Relaxed structures: R-3m Bi2Te2S(0001) on R-3m KPrO2(0001)

3 cells of Bi2Te2S(0001) on 4 of KPrO2(0001), with [1-100] along [1-210]; the film is strained by −1.1% and −1.1% in the plane and +1.1% along its normal. The learned potential PET-MAD placed the film on the substrate, for up to three pairs of terminations. DFT then relaxed up to 6 Å on each side of the interface, with the rest of the substrate held and the rest of the film rigid, and the same atoms of each slab alone.

The interface (18 Bi, 12 K, 24 O, 12 Pr, 9 S and 18 Te atoms), relaxed in r2SCAN+rVV10:
93
Lattice="-7.2941 0 0 3.6471 -6.3169 0 0 0 64" pbc="T T F"
K -1.997 -3.26 7.606
K -3.82 -0.102 7.606
O -0.112 -4.274 9.186
O -1.935 -1.116 9.186
O -3.592 -4.178 9.381
O -5.415 -1.019 9.381
Pr 1.824 -5.26 10.339
Pr 0 -2.102 10.339
Pr -1.839 -5.269 10.596
Pr -3.662 -2.111 10.596
O 1.761 -3.195 11.668
O -0.063 -0.036 11.668
O 0.04 -6.291 11.754
O -1.783 -3.133 11.754
K -3.647 -4.211 13.579
K 0 -4.211 13.579
K -5.471 -1.053 13.579
K -1.823 -1.053 13.579
O -1.823 -5.264 15.467
O 1.824 -5.264 15.467
O -3.647 -2.106 15.467
O 0 -2.106 15.467
Pr -1.823 -3.158 16.682
Pr 1.824 -3.158 16.682
Pr -3.647 0 16.682
Pr 0 0 16.682
O -3.647 -4.211 17.897
O 0 -4.211 17.897
O -5.471 -1.053 17.897
O -1.823 -1.053 17.897
K -1.823 -5.264 19.785
K 1.824 -5.264 19.785
K -3.647 -2.106 19.785
K 0 -2.106 19.785
O -1.868 -3.185 21.608
O -3.694 -0.021 21.608
O -3.581 -6.276 21.705
O -5.405 -3.118 21.711
Pr 0.01 -4.203 22.776
Pr -1.813 -1.044 22.758
Pr -3.654 -4.215 23.02
Pr -5.479 -1.054 23.018
O 1.754 -5.309 23.97
O -0.075 -2.14 23.969
O -1.706 -5.193 24.149
O -3.531 -2.035 24.138
K 0.174 -6.247 25.756
K -1.677 -3.029 25.756
Te -4.373 -2.492 28.67
Te -0.721 -0.385 28.67
Te -0.723 -4.598 28.774
Bi -3.183 -4.585 30.504
Bi 0.507 -2.457 30.501
Bi -3.129 -0.414 30.498
S 1.704 -4.586 32.218
S -1.931 -2.499 32.206
S -5.585 -0.371 32.218
Bi -0.719 -4.585 33.987
Bi -4.366 -2.479 33.987
Bi -0.719 -0.373 33.987
Te -3.151 -4.587 35.788
Te 0.496 -2.481 35.788
Te -3.151 -0.376 35.788
Te 1.718 -4.581 38.996
Te -1.929 -2.475 38.996
Te -5.576 -0.37 38.996
Bi -0.714 -4.582 40.794
Bi -4.361 -2.476 40.794
Bi -0.714 -0.37 40.794
S -3.147 -4.584 42.543
S 0.5 -2.479 42.543
S -3.147 -0.373 42.543
Bi 1.712 -4.585 44.294
Bi -1.935 -2.479 44.294
Bi -5.582 -0.373 44.294
Te -0.719 -4.587 46.094
Te -4.366 -2.481 46.094
Te -0.719 -0.376 46.094
Te -3.145 -4.581 49.302
Te 0.502 -2.475 49.302
Te -3.145 -0.37 49.302
Bi 1.717 -4.582 51.1
Bi -1.93 -2.476 51.1
Bi -5.577 -0.37 51.1
S -0.71 -4.582 52.845
S -4.357 -2.476 52.845
S -0.71 -0.37 52.845
Bi -3.146 -4.58 54.608
Bi 0.501 -2.474 54.608
Bi -3.146 -0.368 54.608
Te 1.717 -4.585 56.404
Te -1.93 -2.479 56.404
Te -5.577 -0.373 56.404

The strained slab of R-3m Bi2Te2S(0001) alone (18 Bi, 9 S and 18 Te atoms), relaxed in r2SCAN+rVV10:
45
Lattice="-7.2941 0 0 3.6471 -6.3169 0 0 0 40.96" pbc="T T F"
Te -0.723 -4.585 6.619
Te -4.369 -2.483 6.624
Te -0.723 -0.373 6.622
Bi -3.155 -4.585 8.417
Bi 0.492 -2.479 8.416
Bi -3.157 -0.371 8.417
S 1.706 -4.586 10.18
S -1.942 -2.481 10.178
S -5.589 -0.378 10.179
Bi -0.727 -4.587 11.925
Bi -4.374 -2.481 11.925
Bi -0.727 -0.375 11.925
Te -3.159 -4.589 13.725
Te 0.488 -2.483 13.725
Te -3.159 -0.378 13.725
Te 1.709 -4.583 16.933
Te -1.938 -2.477 16.933
Te -5.585 -0.372 16.933
Bi -0.722 -4.583 18.731
Bi -4.37 -2.478 18.731
Bi -0.722 -0.372 18.731
S -3.155 -4.586 20.48
S 0.492 -2.481 20.48
S -3.155 -0.375 20.48
Bi 1.704 -4.587 22.231
Bi -1.943 -2.481 22.231
Bi -5.59 -0.375 22.231
Te -0.728 -4.589 24.031
Te -4.375 -2.483 24.031
Te -0.728 -0.378 24.031
Te -3.153 -4.583 27.239
Te 0.494 -2.477 27.239
Te -3.154 -0.372 27.239
Bi 1.709 -4.583 29.037
Bi -1.938 -2.478 29.037
Bi -5.585 -0.372 29.037
S -0.718 -4.584 30.782
S -4.365 -2.478 30.782
S -0.718 -0.372 30.782
Bi -3.154 -4.582 32.545
Bi 0.493 -2.476 32.545
Bi -3.154 -0.37 32.545
Te 1.709 -4.586 34.341
Te -1.938 -2.481 34.341
Te -5.585 -0.375 34.341
